Relaxed surfaces of TiB12 (Fm-3m)

Miller indices refer to the conventional cell with roughly a = 7.3 Å. A slab's termination, or an adsorbate's site, needn't be the most stable one. Unless it was free, the lattice is the bulk crystal's, which may come from another functional.

A (110) slab (96 B and 8 Ti atoms), relaxed in r2SCAN with the first 46 atoms held:
104
Lattice="5.1893 0 0 0 14.6776 0 0 0 25.0786" pbc="T T F"
B 1.714 1.246 10.826
B 3.476 1.246 10.826
B 0 3.669 10.778
B 1.714 6.093 10.826
B 3.476 6.093 10.826
B 1.714 8.585 10.826
B 3.476 8.585 10.826
B 0 11.008 10.778
B 1.714 13.432 10.826
B 3.476 13.432 10.826
B 2.595 0 11.706
B 0.881 2.424 11.658
B 4.308 2.424 11.658
B 0.881 4.915 11.658
B 4.308 4.915 11.658
B 2.595 7.339 11.706
B 0.881 9.762 11.658
B 4.308 9.762 11.658
B 0.881 12.254 11.658
B 4.308 12.254 11.658
Ti 0 0 12.539
B 1.762 3.669 12.539
B 3.428 3.669 12.539
Ti 0 7.339 12.539
B 1.762 11.008 12.539
B 3.428 11.008 12.539
B 2.595 0 13.372
B 0.881 2.424 13.42
B 4.308 2.424 13.42
B 0.881 4.915 13.42
B 4.308 4.915 13.42
B 2.595 7.339 13.372
B 0.881 9.762 13.42
B 4.308 9.762 13.42
B 0.881 12.254 13.42
B 4.308 12.254 13.42
B 1.714 1.246 14.253
B 3.476 1.246 14.253
B 0 3.669 14.301
B 1.714 6.093 14.253
B 3.476 6.093 14.253
B 1.714 8.585 14.253
B 3.476 8.585 14.253
B 0 11.008 14.301
B 1.714 13.432 14.253
B 3.476 13.432 14.253
B 5.094 3.652 7.393
B 5.094 11.025 7.393
Ti 0.134 7.339 7.822
B 4.528 2.31 8.137
B 4.528 12.368 8.137
B 4.504 5.043 8.155
B 2.307 7.339 8.16
B 4.504 9.635 8.155
B 1.035 2.86 8.426
B 0.975 4.568 8.41
B 0.975 10.11 8.41
B 1.035 11.818 8.426
B 2.269 0 8.502
B 3.628 1.048 8.831
B 3.628 13.63 8.831
B 3.529 6.225 8.899
B 3.529 8.452 8.899
B 1.77 5.939 9.048
B 1.77 8.738 9.048
B 1.806 1.492 9.091
B 1.806 13.185 9.091
B 4.817 3.706 9.19
B 4.817 10.971 9.19
B 0.944 0 9.721
B 4.444 0 9.945
B 0.928 7.339 9.859
B 4.405 7.339 9.944
Ti 2.579 3.897 10.213
Ti 2.579 10.781 10.213
Ti 2.61 3.442 14.866
Ti 2.61 11.235 14.866
B 0.784 0 15.135
B 0.745 7.339 15.134
B 4.261 0 15.22
B 4.245 7.339 15.358
B 0.373 3.632 15.889
B 0.373 11.045 15.889
B 3.419 1.399 16.031
B 3.384 5.846 15.987
B 3.384 8.831 15.987
B 3.419 13.278 16.031
B 1.661 1.113 16.179
B 1.561 6.291 16.248
B 1.561 8.387 16.248
B 1.661 13.564 16.179
B 2.92 7.339 16.577
B 4.214 2.771 16.669
B 4.154 4.479 16.652
B 4.154 10.199 16.652
B 4.214 11.906 16.669
B 2.882 0 16.918
B 0.685 2.296 16.923
B 0.662 5.029 16.941
B 0.662 9.649 16.941
B 0.685 12.382 16.923
Ti 5.055 0 17.257
B 0.095 3.686 17.685
B 0.095 10.991 17.685

A (110) slab (48 B and 4 Ti atoms), relaxed in r2SCAN with the first 18 atoms held:
52
Lattice="5.1893 0 0 0 7.3388 0 0 0 24.2458" pbc="T T F"
B 1.714 1.246 10.826
B 3.476 1.246 10.826
B 1.714 6.093 10.826
B 3.476 6.093 10.826
B 0 3.669 10.874
B 0.833 0 11.706
B 4.356 0 11.706
Ti 2.595 3.669 11.706
B 0 3.669 12.539
B 1.714 1.246 12.587
B 3.476 1.246 12.587
B 1.714 6.093 12.587
B 3.476 6.093 12.587
B 0.881 2.424 13.42
B 4.308 2.424 13.42
B 0.881 4.915 13.42
B 4.308 4.915 13.42
B 2.595 0 13.468
B 1.744 0.951 7.467
B 3.445 0.951 7.467
B 1.744 6.388 7.467
B 3.445 6.388 7.467
B 0 3.669 7.741
B 0.871 2.24 8.092
B 4.318 2.24 8.092
B 0.871 5.098 8.092
B 4.318 5.098 8.092
B 2.595 0 8.532
B 1.729 3.669 8.72
B 3.46 3.669 8.72
Ti 0 0 8.928
B 0.927 2.498 9.94
B 4.262 2.498 9.94
B 0.927 4.841 9.94
B 4.262 4.841 9.94
B 2.595 0 10.083
Ti 0 0 13.889
B 1.77 3.669 14.185
B 3.419 3.669 14.185
B 2.595 0 15.237
B 0.887 2.586 15.241
B 4.303 2.586 15.241
B 0.887 4.753 15.241
B 4.303 4.753 15.241
B 1.784 1.404 16.115
B 3.405 1.404 16.115
B 1.784 5.935 16.115
B 3.405 5.935 16.115
B 0.85 0 16.174
B 4.34 0 16.174
B 0 3.669 16.242
Ti 2.595 3.669 16.358

A (210) slab (84 B and 7 Ti atoms), relaxed in r2SCAN with the first 34 atoms held:
91
Lattice="7.3388 0 0 -3.6694 8.205 0 0 0 26.187" pbc="T T F"
B 0 2.725 11.128
Ti 0 0 11.159
B 3.669 5.48 11.189
B 2.424 1.114 11.716
B 4.915 1.114 11.716
B -1.246 3.839 11.686
B 1.246 3.839 11.686
B 0 6.534 11.716
B 1.246 2.168 12.243
B 6.093 2.168 12.243
B 0 4.953 12.243
B -1.246 7.648 12.273
B 1.246 7.648 12.273
B 3.669 0.557 12.83
Ti 3.669 3.282 12.8
B 3.669 6.007 12.769
B -2.424 7.121 13.327
B 2.424 7.121 13.327
B 0 1.611 13.357
B -1.246 4.396 13.357
B 1.246 4.396 13.357
B 0 0.03 13.884
B 1.246 2.725 13.914
B 6.093 2.725 13.914
B -2.424 5.45 13.884
B 2.424 5.45 13.884
B 3.669 1.084 14.41
Ti 0 6.564 14.441
B 0 3.839 14.471
B 2.424 2.198 14.968
B 4.915 2.198 14.968
B 3.669 4.893 14.998
B -2.424 7.678 14.998
B 2.424 7.678 14.998
B 3.681 4.963 8.073
B -0.732 6.208 8.103
B 0.755 6.19 8.067
Ti 3.672 1.996 8.389
B 0.006 0.175 8.464
B 2.232 5.691 8.522
B 1.392 2.724 8.588
B 5.956 2.718 8.586
B -2.203 5.685 8.562
B 1.411 1.106 8.704
B 5.936 1.101 8.708
B 3.68 6.679 8.688
B 2.463 3.942 8.892
B 4.882 3.936 8.883
B 0.004 2.128 9.461
B -0.003 7.296 9.541
Ti 0.011 4.535 9.685
B 2.68 0.604 9.855
B 4.663 0.599 9.856
B 2.653 6.298 10.139
B 3.676 3.455 10.166
B -2.657 6.308 10.152
B 2.332 4.54 10.568
B 5.02 4.555 10.552
B 1.368 7.263 10.648
B 3.672 1.809 10.686
B -1.372 7.277 10.653
B 4.921 0.529 15.545
B 3.644 3.332 15.541
B -2.333 6.013 15.5
B 2.32 5.991 15.482
B 2.456 0.517 15.564
Ti 0 1.39 15.742
B 3.65 7.021 15.978
B -0.023 4.073 16.204
B 1.071 5.502 16.527
B -1.046 5.583 16.527
B 4.602 2.993 16.934
B 3.788 0.136 16.984
B 2.692 2.9 16.957
B 5.243 1.261 17.126
B 2.284 1.056 17.24
Ti 3.636 5.173 17.312
B 1.368 4.025 17.447
B -1.434 4.146 17.435
B 0.067 6.691 17.381
B 3.557 7.416 17.52
B 3.738 1.734 17.687
B -0.098 2.975 17.687
B 1.032 0.334 18.137
B -0.559 1.321 18.062
B 1.311 5.71 18.278
B -1.282 5.818 18.276
B -0.029 4.406 18.545
B -2.679 6.833 18.721
B 2.714 6.654 18.794
B 3.337 8.135 19.082

A (311) slab (60 B and 5 Ti atoms), relaxed in r2SCAN with the first 26 atoms held:
65
Lattice="5.1893 0 0 -2.5947 8.6055 0 0 0 25.7637" pbc="T T F"
B -0.833 7.041 11.065
B 0.833 7.041 11.065
B 0 0.029 11.816
B 0.881 2.864 11.775
B 4.308 2.864 11.775
B -1.714 5.713 11.816
B 1.714 5.713 11.816
Ti 2.595 0.782 12.172
B 0 1.536 12.527
B -0.881 4.457 12.527
B 0.881 4.457 12.527
B -1.714 7.306 12.568
B 1.714 7.306 12.568
B 1.762 3.129 13.278
B 3.428 3.129 13.278
B 0.881 1.801 14.029
B 4.308 1.801 14.029
B 0 4.723 14.029
B -0.881 7.558 13.988
B 0.881 7.558 13.988
Ti 2.595 5.476 14.384
B 1.714 0.546 14.739
B 3.476 0.546 14.739
B 0 6.23 14.739
B -0.881 3.395 14.78
B 0.881 3.395 14.78
B -0.292 8.14 7.4
B 2.635 2.666 7.514
B 0.389 6.703 7.735
B 2.435 1.092 7.899
B -0.687 5.359 7.922
B -1.28 6.947 7.873
B 3.598 3.933 7.985
Ti 0.249 0.215 8.136
B 1.855 3.944 8.292
B 0.954 5.33 8.319
B 1.055 2.381 8.645
B 4.427 2.482 8.731
B 3.635 1.04 9.327
B 1.571 6.522 9.544
B -1.954 7.033 9.47
B 1.896 1.166 9.664
B 2.939 3.984 9.677
B 1.832 8.246 10.095
B 3.521 2.501 10.347
B 1.75 2.806 10.263
Ti 0.034 4.581 10.349
B 2.826 5.52 10.327
B -1.614 8.482 10.363
B -1.717 7.746 15.51
B 1.755 7.798 15.521
B 3.301 3.848 16.077
Ti 0.022 1.727 16.238
B 0.958 6.364 16.235
B 2.73 0.844 16.309
B 1.709 3.31 16.284
B -0.756 6.521 16.496
B 1.856 5.066 16.916
B 3.038 2.398 16.96
B 3.515 5.223 17.101
B 0.91 7.915 17.087
B -0.968 8.248 17.051
B 0.609 3.857 17.374
B 2.569 8.194 17.423
B -0.973 3.53 17.509

A (331) slab (84 B and 7 Ti atoms), relaxed in r2SCAN with the first 35 atoms held:
91
Lattice="5.1893 0 0 2.5947 11.3098 0 0 0 26.5478" pbc="T T F"
B 1.714 2.796 11.289
B 3.476 2.796 11.289
B 3.476 10.343 11.32
B 6.903 10.343 11.32
Ti 2.595 5.357 11.59
B 1.714 0.371 11.86
B 3.476 0.371 11.86
B 3.476 7.918 11.892
B 6.903 7.918 11.892
B 0.833 1.786 12.432
B 4.356 1.786 12.432
B 5.189 5.548 12.401
B 2.595 9.333 12.463
B 1.714 3.2 13.004
B 3.476 3.2 13.004
B 4.308 6.963 12.973
B 6.07 6.963 12.973
Ti 5.189 9.524 13.274
B 4.308 4.538 13.544
B 6.07 4.538 13.544
B 1.714 0.775 13.575
B 3.476 0.775 13.575
B 2.595 2.19 14.147
B 1.762 5.953 14.116
B 3.428 5.953 14.116
B 2.595 9.715 14.085
B 4.308 7.367 14.687
B 6.07 7.367 14.687
B 3.476 11.13 14.656
B 6.903 11.13 14.656
Ti 5.189 2.381 14.958
B 3.476 8.705 15.228
B 6.903 8.705 15.228
B 4.308 4.942 15.259
B 6.07 4.942 15.259
B 2.489 0.564 7.422
B 4.845 4.351 7.623
B 1.947 2.061 7.833
B 6.17 5.234 7.936
B 4.701 5.904 8.06
B 3.617 1.582 8.212
B 1.063 3.454 8.175
B 4.387 3.034 8.539
B 4.508 10.723 8.486
B 6.169 11.27 8.639
Ti 5.302 8.222 8.679
B 3.65 4.688 8.877
B 2.305 8.525 9.008
B 2.008 4.68 9.059
B 2.235 0.968 9.193
B 3.541 9.724 9.462
B 6.093 6.068 9.561
B 6.96 10.086 9.559
B 4.327 6.271 9.652
B 3.477 7.67 10.082
Ti 5.145 1.166 10.23
B 4.42 3.613 10.178
B 0.973 3.784 10.163
B 1.73 7.416 10.187
B 2.537 1.379 10.748
B 5.074 5.124 10.745
B 6.098 8.914 10.675
B 4.401 8.951 10.784
B 2.71 2.614 15.803
B 5.247 6.359 15.8
B 5.977 10.097 15.764
B 4.28 10.134 15.872
Ti 2.639 6.573 16.318
B 0.864 0.322 16.36
B 1.621 3.955 16.385
B 3.363 4.126 16.37
B 4.307 0.069 16.466
B 3.457 1.467 16.895
B 1.691 1.67 16.987
B 3.419 8.962 16.989
B 6.838 9.324 17.086
B 5.549 6.77 17.355
B 5.776 3.058 17.489
B 2.884 10.523 17.54
B 4.134 3.05 17.67
B 4.21 7.778 17.909
Ti 5.076 10.827 17.869
B 3.397 4.704 18.008
B 5.87 8.325 18.062
B 4.167 6.156 18.336
B 1.531 4.284 18.372
B 3.083 1.834 18.488
B 1.614 2.504 18.612
B 5.837 5.677 18.714
B 2.939 3.387 18.925
B 5.295 7.174 19.125

A (211) slab (84 B and 7 Ti atoms), relaxed in r2SCAN with the first 36 atoms held:
91
Lattice="5.1893 0 0 0 12.7112 0 0 0 25.1862" pbc="T T F"
B 0.881 10.593 10.827
B 4.308 10.593 10.827
B 0.833 2.119 10.855
B 4.356 2.119 10.855
B 0.881 6.356 10.882
B 4.308 6.356 10.882
Ti 2.595 8.474 10.855
B 0 9.154 11.335
B 1.714 0.68 11.363
B 3.476 0.68 11.363
B 0.881 12.031 11.844
B 4.308 12.031 11.844
B 2.595 3.557 11.872
B 1.714 6.356 12.325
B 3.476 6.356 12.325
B 1.714 2.119 12.38
B 3.476 2.119 12.38
Ti 0 4.237 12.353
B 1.762 10.593 12.353
B 3.428 10.593 12.353
B 2.595 4.917 12.834
B 0.881 9.154 12.861
B 4.308 9.154 12.861
B 1.714 7.794 13.342
B 3.476 7.794 13.342
B 0 12.031 13.37
B 0.881 2.119 13.823
B 4.308 2.119 13.823
Ti 2.595 0 13.851
B 0.833 6.356 13.851
B 4.356 6.356 13.851
B 0.881 10.593 13.878
B 4.308 10.593 13.878
B 0 0.68 14.332
B 1.714 4.917 14.359
B 3.476 4.917 14.359
B 2.517 10.562 7.427
B 0.395 3.43 7.537
B 4.269 2.574 7.887
B 4.169 6.073 7.89
B 0.893 10.809 7.872
B 0.569 6.631 7.956
B 4.267 10.839 7.963
B 0.54 1.933 8.122
B 3.611 9.252 8.067
Ti 2.713 4.329 8.184
B 0.26 4.946 8.224
B 4.461 7.757 8.397
B 1.928 9.297 8.53
B 2.987 11.886 8.813
B 0.985 7.942 8.872
B 1.646 1.878 9.34
B 3.402 2.221 9.266
B 1.76 6.387 9.311
B 3.438 6.48 9.388
B 3.39 10.344 9.437
B 1.692 10.836 9.391
Ti 0.072 0.008 9.731
B 2.781 0.608 9.756
B 0.978 4.908 9.834
B 4.371 4.994 9.758
B 1.803 3.493 10.269
B 3.532 3.604 10.329
B 5.102 7.823 10.304
B 4.272 3.553 14.8
B 0.841 3.539 14.85
B 2.671 7.779 14.891
Ti 4.967 8.571 15.018
B 1.782 2.11 15.345
B 3.476 10.564 15.263
B 3.452 2.158 15.395
B 3.592 6.366 15.434
B 1.625 10.446 15.414
B 1.825 6.32 15.487
B 4.149 0.599 15.828
B 2.814 9.197 15.853
B 0.717 0.768 16.109
B 3.212 11.977 16.291
B 4.982 3.515 16.39
Ti 2.431 4.148 16.428
B 4.865 6.58 16.523
B 1.479 12.029 16.506
B 4.658 1.86 16.743
B 1.031 2.348 16.858
B 0.895 7.68 16.934
B 1.482 9.204 16.881
B 4.045 10.554 16.882
B 0.077 4.96 17.048
B 0.595 10.66 16.999
B 1.164 6.097 17.173
B 2.321 10.821 17.345
